Relaxed structures from a DFT study of one Ni atom on free-standing monolayer 1H-MoS2 with O in place of both S atoms of one column

They can include metastable forms and reference structures, such as a clean host or a free molecule. Learned potentials proposed many of the starting structures, and made any amorphous part.

A slab (Mo27NiO2S52, net moment 2 μB), relaxed in r2SCAN+rVV10:
82
Lattice="14.2758 8.2421 0 -14.2758 8.2421 0 0 0 17" pbc="T T F"
S -4.752 2.743 6.536
S -1.569 2.684 6.536
S 1.565 2.676 6.527
S 4.749 2.741 6.518
S -9.537 5.506 6.522
S -6.35 5.493 6.526
S -3.168 5.47 6.527
S 0 5.474 6.517
S 3.167 5.472 6.519
S 6.35 5.497 6.519
S 9.534 5.505 6.518
S -7.953 8.245 6.522
S -4.759 8.241 6.521
S -1.586 8.236 6.519
S 1.586 8.239 6.517
S 4.759 8.243 6.521
S 7.953 8.25 6.527
S -11.171 8.256 6.524
S 11.166 8.258 6.536
S -6.343 10.991 6.517
S -3.156 11.005 6.519
S 0.001 11 6.518
S 3.158 11.007 6.522
S 6.343 10.994 6.527
S -1.536 13.79 6.527
S 1.539 13.788 6.524
O -14.272 8.24 6.942
Mo -1.468 0.847 8.059
Mo -3.17 3.638 8.092
Mo 0.009 3.638 8.077
Mo 3.161 3.634 8.077
Mo -6.346 3.663 8.087
Mo 6.343 3.661 8.072
Mo -11.132 6.426 8.078
Mo -7.945 6.415 8.078
Mo -4.757 6.406 8.077
Mo -1.583 6.398 8.076
Mo 1.584 6.399 8.071
Mo 4.755 6.403 8.072
Mo 7.943 6.413 8.077
Mo -12.795 9.09 8.083
Mo -9.548 9.159 8.077
Mo -6.353 9.158 8.073
Mo -3.168 9.164 8.072
Mo 0 9.159 8.072
Mo 3.167 9.164 8.073
Mo 6.349 9.158 8.078
Mo 9.539 9.167 8.092
Mo -4.75 11.912 8.071
Mo -1.567 11.929 8.077
Mo 1.569 11.931 8.077
Mo 4.747 11.914 8.078
Mo -3.146 14.656 8.077
Mo 0.005 14.777 8.084
O -14.27 8.238 9.321
S 1.57 2.682 9.63
S 4.754 2.743 9.631
S -9.537 5.505 9.633
S -6.351 5.501 9.634
S -3.17 5.486 9.635
S 0.006 5.482 9.63
S 3.167 5.476 9.626
S 6.347 5.495 9.627
S -7.95 8.248 9.629
S -4.759 8.246 9.627
S -1.586 8.239 9.627
S 1.585 8.238 9.626
S 4.754 8.24 9.627
S 7.939 8.243 9.635
S -11.166 8.254 9.633
S -6.342 10.991 9.626
S -3.16 11.002 9.626
S 0 10.995 9.631
S 3.157 11.002 9.629
S 6.335 10.991 9.634
S -4.745 13.737 9.63
S -1.538 13.783 9.631
S 1.544 13.784 9.633
S -4.757 2.745 9.65
S -1.552 2.75 9.701
S 11.118 8.211 9.7
Ni -1.419 0.819 10.483

A slab (Mo27NiO2S52, net moment 2 μB), relaxed in r2SCAN+rVV10:
82
Lattice="14.2758 8.2421 0 -14.2758 8.2421 0 0 0 17" pbc="T T F"
S 4.756 2.746 6.642
S -9.545 5.512 6.638
S -6.354 5.499 6.633
S -3.167 5.467 6.639
S 0 5.463 6.638
S 3.17 5.473 6.638
S 6.36 5.5 6.649
S -4.76 8.243 6.637
S -1.588 8.233 6.636
S 1.585 8.233 6.633
S 4.758 8.241 6.637
S -7.951 8.252 6.638
S -6.333 11.001 6.649
S -0.002 10.998 6.645
S 3.15 11.009 6.638
S 6.336 10.993 6.636
S 9.523 10.984 6.645
S -1.561 2.664 6.664
S 1.568 2.68 6.652
S 9.559 5.52 6.685
S 7.952 8.245 6.656
S 11.177 8.248 6.72
S -11.172 8.261 6.652
S -3.159 11.007 6.656
S -1.545 13.798 6.719
S 1.526 13.801 6.664
O 0.001 0.002 7.118
Mo 1.496 0.864 8.216
Mo -3.164 3.638 8.205
Mo 0.003 3.632 8.205
Mo 3.164 3.64 8.199
Mo -6.352 3.669 8.191
Mo 6.346 3.664 8.201
Mo -11.129 6.43 8.205
Mo -7.946 6.418 8.189
Mo -4.759 6.403 8.188
Mo -1.584 6.394 8.19
Mo 1.585 6.394 8.189
Mo 4.756 6.405 8.194
Mo 7.94 6.416 8.218
Mo 0.001 9.15 8.191
Mo -9.542 9.164 8.199
Mo -6.352 9.159 8.194
Mo -3.171 9.156 8.195
Mo 3.165 9.162 8.188
Mo 6.343 9.161 8.195
Mo 9.527 9.173 8.213
Mo -4.75 11.912 8.218
Mo -1.569 11.907 8.213
Mo 1.569 11.926 8.205
Mo 4.744 11.916 8.19
Mo -1.476 0.865 8.26
Mo 11.115 6.418 8.28
Mo 0.011 14.775 8.259
O 0.073 0.043 9.493
S -6.354 5.502 9.743
S -3.171 5.483 9.747
S 3.167 5.48 9.748
S -7.947 8.246 9.747
S -4.761 8.235 9.744
S -1.585 8.229 9.745
S 1.587 8.232 9.743
S 4.75 8.244 9.745
S 3.163 10.998 9.747
S 6.334 10.998 9.745
S -1.569 2.714 9.774
S 1.58 2.698 9.759
S 4.755 2.746 9.755
S -4.771 2.766 9.757
S -9.531 5.504 9.75
S 0.001 5.479 9.75
S 6.339 5.496 9.758
S 9.51 5.492 9.798
S -11.149 8.262 9.759
S 7.924 8.256 9.762
S -6.347 10.985 9.758
S -3.164 10.978 9.762
S 0.01 10.97 9.757
S 1.565 13.769 9.774
S 11.077 8.293 9.877
S -1.556 13.69 9.877
Ni 12.908 7.453 10.367

A slab (Mo27NiO2S52, net moment 2 μB), relaxed in r2SCAN+rVV10:
82
Lattice="14.2758 8.2421 0 -14.2758 8.2421 0 0 0 17" pbc="T T F"
S -4.752 2.742 6.463
S -1.562 2.672 6.472
S 1.563 2.676 6.468
S 4.751 2.744 6.463
S -9.54 5.507 6.46
S -6.351 5.498 6.46
S -3.167 5.47 6.463
S -0.001 5.47 6.46
S 3.166 5.472 6.463
S 6.35 5.497 6.469
S 9.54 5.509 6.489
S -7.955 8.249 6.462
S -4.759 8.243 6.466
S -1.589 8.237 6.464
S 1.585 8.236 6.46
S 4.759 8.242 6.466
S 7.95 8.246 6.475
S -11.178 8.259 6.468
S 11.173 8.254 6.492
S -6.34 10.994 6.469
S -3.16 11.005 6.474
S -0.002 10.999 6.463
S 3.153 11.008 6.464
S 6.339 10.991 6.464
S -1.541 13.792 6.492
S 1.532 13.796 6.473
O 0 0.001 6.862
Mo 1.466 0.847 8.028
Mo -1.453 0.85 8.038
Mo -3.159 3.633 8.021
Mo 0.002 3.632 8.019
Mo 3.158 3.633 8.019
Mo -6.347 3.666 8.016
Mo 6.341 3.662 8.023
Mo -11.13 6.429 8.019
Mo -7.947 6.416 8.015
Mo -4.757 6.402 8.016
Mo -1.584 6.395 8.016
Mo 1.582 6.396 8.015
Mo 4.751 6.403 8.018
Mo 7.934 6.421 8.033
Mo 11.131 6.427 8.019
Mo -9.551 9.161 8.019
Mo -6.356 9.156 8.018
Mo -3.169 9.16 8.023
Mo 0.001 9.156 8.016
Mo 3.166 9.164 8.016
Mo 6.348 9.16 8.024
Mo 9.535 9.168 8.029
Mo -4.748 11.903 8.033
Mo -1.569 11.916 8.029
Mo 1.566 11.933 8.021
Mo 4.746 11.916 8.016
Mo 0.009 14.802 8.038
O 0.009 0.006 9.211
S -1.559 2.693 9.578
S 1.566 2.683 9.575
S 4.748 2.742 9.576
S -4.759 2.756 9.577
S -9.535 5.506 9.572
S -6.352 5.5 9.569
S -3.167 5.475 9.57
S 0 5.475 9.572
S 3.162 5.473 9.571
S 6.335 5.496 9.578
S 9.487 5.477 9.643
S -7.955 8.245 9.571
S -4.762 8.237 9.571
S -1.584 8.232 9.571
S 1.586 8.235 9.569
S 4.752 8.243 9.571
S -11.17 8.257 9.575
S 7.943 8.253 9.584
S 11.166 8.321 9.634
S -6.349 10.981 9.578
S -3.157 10.995 9.583
S 0.007 10.986 9.577
S 3.157 11.005 9.57
S 6.337 10.998 9.572
S -1.488 13.752 9.634
S 1.553 13.789 9.578
Ni 11.136 6.429 10.54

A slab (Mo27NiO2S52, net moment 2 μB), relaxed in r2SCAN+rVV10:
82
Lattice="14.2758 8.2421 0 -14.2758 8.2421 0 0 0 17" pbc="T T F"
S -4.752 2.747 6.646
S 4.749 2.747 6.647
S -9.546 5.513 6.639
S -6.353 5.503 6.637
S 6.351 5.503 6.637
S 9.544 5.513 6.639
S -4.759 8.245 6.639
S 4.757 8.245 6.639
S -7.96 8.254 6.64
S 7.957 8.254 6.64
S -6.338 10.998 6.634
S -3.155 11.004 6.639
S -0.001 10.994 6.643
S 3.153 11.004 6.639
S 6.336 10.998 6.634
S -1.555 2.683 6.721
S 1.553 2.683 6.721
S -0.001 5.448 6.687
S -3.165 5.477 6.657
S 3.163 5.477 6.657
S -1.584 8.228 6.65
S 1.581 8.228 6.65
S -11.189 8.264 6.665
S 11.187 8.264 6.665
S -1.538 13.789 6.653
S 1.535 13.789 6.653
O -0.001 0 7.118
Mo -3.181 3.649 8.215
Mo 3.179 3.649 8.215
Mo -6.354 3.668 8.192
Mo 6.352 3.668 8.192
Mo -7.948 6.42 8.191
Mo -4.763 6.412 8.197
Mo -1.587 6.402 8.22
Mo 1.585 6.402 8.22
Mo 4.761 6.412 8.197
Mo 7.946 6.419 8.191
Mo 11.131 6.425 8.206
Mo -9.544 9.165 8.206
Mo -6.353 9.164 8.189
Mo -3.17 9.166 8.195
Mo -0.001 9.159 8.202
Mo 3.167 9.166 8.195
Mo 6.351 9.164 8.189
Mo 9.542 9.165 8.206
Mo -4.746 11.917 8.191
Mo -1.571 11.926 8.2
Mo 1.568 11.926 8.2
Mo 4.744 11.917 8.191
Mo 3.142 14.667 8.206
Mo -0.001 14.759 8.216
Mo -0.001 3.651 8.282
Mo -12.791 9.089 8.26
Mo 12.789 9.089 8.26
O -0.001 16.401 9.493
S -6.358 5.502 9.747
S 6.356 5.502 9.747
S -7.944 8.249 9.748
S 7.942 8.249 9.748
S -4.765 8.251 9.746
S 4.763 8.251 9.746
S -6.336 10.996 9.744
S -3.163 11.003 9.749
S 3.161 11.003 9.749
S 6.333 10.996 9.744
S -9.533 5.504 9.751
S -3.189 5.496 9.764
S -0.001 5.505 9.8
S 3.186 5.496 9.764
S 9.531 5.504 9.751
S -11.143 8.246 9.775
S -1.591 8.249 9.76
S 1.588 8.249 9.76
S 11.141 8.246 9.775
S -9.496 10.993 9.758
S -0.001 10.995 9.756
S 9.494 10.993 9.758
S -1.547 13.769 9.76
S 1.545 13.769 9.76
S -1.644 2.747 9.878
S 1.642 2.747 9.878
Ni -0.001 1.581 10.366

A slab (Mo27NiO2S52, net moment 2 μB), relaxed in r2SCAN+rVV10:
82
Lattice="14.2758 8.2421 0 -14.2758 8.2421 0 0 0 17" pbc="T T F"
Ni -0.001 12.858 6.613
S -0.001 10.857 7.109
S -1.702 13.877 7.085
S 1.699 13.877 7.085
S -9.49 5.513 7.248
S 9.488 5.513 7.248
S -1.6 8.198 7.247
S 1.598 8.198 7.247
S -11.14 8.294 7.249
S 11.138 8.294 7.249
S -3.201 10.981 7.209
S 3.199 10.981 7.209
S -1.569 2.691 7.257
S 1.567 2.691 7.257
S -4.759 2.75 7.27
S 4.756 2.751 7.27
S -6.341 5.496 7.274
S -3.172 5.464 7.271
S -0.001 5.463 7.263
S 3.17 5.464 7.271
S 6.338 5.496 7.274
S -4.771 8.23 7.264
S 4.769 8.23 7.264
S -7.945 8.252 7.271
S 7.943 8.251 7.271
S -6.358 10.988 7.263
S 6.356 10.988 7.263
O -0.001 0.033 7.575
Mo -1.587 11.92 8.7
Mo 1.585 11.92 8.7
Mo -0.001 14.811 8.674
Mo -1.468 0.847 8.787
Mo 1.465 0.847 8.787
Mo -3.161 3.629 8.825
Mo -0.001 3.624 8.816
Mo 3.159 3.629 8.825
Mo -6.344 3.665 8.829
Mo 6.342 3.665 8.83
Mo -11.101 6.445 8.783
Mo -7.933 6.419 8.824
Mo -4.753 6.401 8.828
Mo -1.586 6.383 8.819
Mo 1.584 6.383 8.819
Mo 4.751 6.401 8.828
Mo 7.93 6.418 8.824
Mo 11.099 6.445 8.784
Mo -0.001 9.127 8.786
Mo -9.541 9.17 8.823
Mo -6.351 9.16 8.823
Mo -3.171 9.158 8.794
Mo 3.169 9.158 8.794
Mo 6.348 9.16 8.823
Mo 9.538 9.17 8.824
Mo -4.756 11.915 8.795
Mo 4.754 11.915 8.795
O -0.001 16.455 9.923
S -1.516 13.786 10.239
S 1.514 13.786 10.239
S -3.129 11.022 10.317
S -0.001 11.02 10.257
S 3.127 11.022 10.317
S -4.753 2.744 10.387
S -1.56 2.66 10.364
S 1.558 2.66 10.364
S 4.75 2.744 10.387
S -6.347 5.499 10.385
S -3.163 5.468 10.381
S -0.001 5.463 10.376
S 3.161 5.468 10.381
S 6.345 5.499 10.386
S -1.585 8.241 10.354
S 1.582 8.241 10.354
S -11.181 8.252 10.352
S -7.948 8.25 10.381
S -4.746 8.25 10.37
S 4.744 8.251 10.37
S 7.945 8.25 10.382
S 11.179 8.252 10.353
S -6.328 10.998 10.372
S 6.325 10.998 10.372
S -4.734 13.746 10.358
S 4.732 13.747 10.357

A slab (Mo27NiO2S52), relaxed in r2SCAN+rVV10:
82
Lattice="14.2758 8.2421 0 -14.2758 8.2421 0 0 0 17" pbc="T T F"
S -6.282 5.437 6.95
S 6.238 5.398 6.931
S -9.459 5.463 6.939
S 0.023 5.517 6.932
S 3.131 5.46 6.942
S -3.12 5.621 6.874
S 7.625 8.085 6.856
S 10.762 8.119 6.87
S -10.967 8.188 6.9
S -7.857 8.192 6.937
S 4.632 8.212 6.938
S -4.716 8.265 6.945
S -1.562 8.31 6.939
S 1.547 8.272 6.938
S -9.5 10.928 6.937
S -6.342 10.955 6.938
S 3.162 11.015 6.943
S -3.139 11.055 6.949
S -0.004 11.073 6.945
S 1.609 13.793 6.945
S -1.495 2.705 6.957
S 1.656 2.675 6.954
S 9.434 5.448 6.957
S 9.636 10.879 7.019
S 6.355 10.96 6.951
S -1.523 13.918 6.973
O -13.904 8.197 7.311
Ni -0.615 1.116 8.5
Mo 3.203 3.617 8.5
Mo 0.096 3.707 8.5
Mo -3.053 3.942 8.5
Mo 7.767 6.318 8.5
Mo -11.024 6.397 8.5
Mo -7.865 6.367 8.5
Mo -4.707 6.426 8.5
Mo 1.569 6.43 8.5
Mo 4.684 6.367 8.5
Mo 11.011 6.408 8.5
Mo -1.556 6.476 8.5
Mo 9.071 8.862 8.5
Mo -12.49 9.026 8.5
Mo -9.435 9.1 8.5
Mo -6.308 9.139 8.5
Mo 6.204 9.103 8.5
Mo -3.139 9.209 8.5
Mo -0.004 9.226 8.5
Mo 3.108 9.175 8.5
Mo 11.353 9.704 8.5
Mo -7.951 11.838 8.5
Mo 7.97 11.848 8.5
Mo -4.777 11.884 8.5
Mo 4.777 11.889 8.5
Mo -1.561 12.02 8.5
Mo 1.593 11.956 8.5
Mo 0.136 14.844 8.5
O -13.904 8.197 9.688
S -1.495 2.705 10.043
S 1.656 2.674 10.045
S 9.434 5.448 10.044
S 9.637 10.88 9.981
S 6.355 10.96 10.049
S -1.522 13.918 10.027
S -6.282 5.437 10.051
S 6.238 5.398 10.069
S -9.459 5.463 10.061
S 0.023 5.517 10.068
S 3.131 5.459 10.058
S -3.12 5.621 10.126
S 7.625 8.085 10.144
S 10.762 8.119 10.131
S -10.968 8.188 10.1
S -7.857 8.192 10.063
S 4.632 8.212 10.062
S -4.716 8.264 10.055
S -1.562 8.31 10.061
S 1.547 8.272 10.061
S -9.501 10.928 10.063
S -6.342 10.955 10.062
S 3.162 11.016 10.057
S -3.139 11.055 10.051
S -0.004 11.073 10.055
S 1.609 13.793 10.054
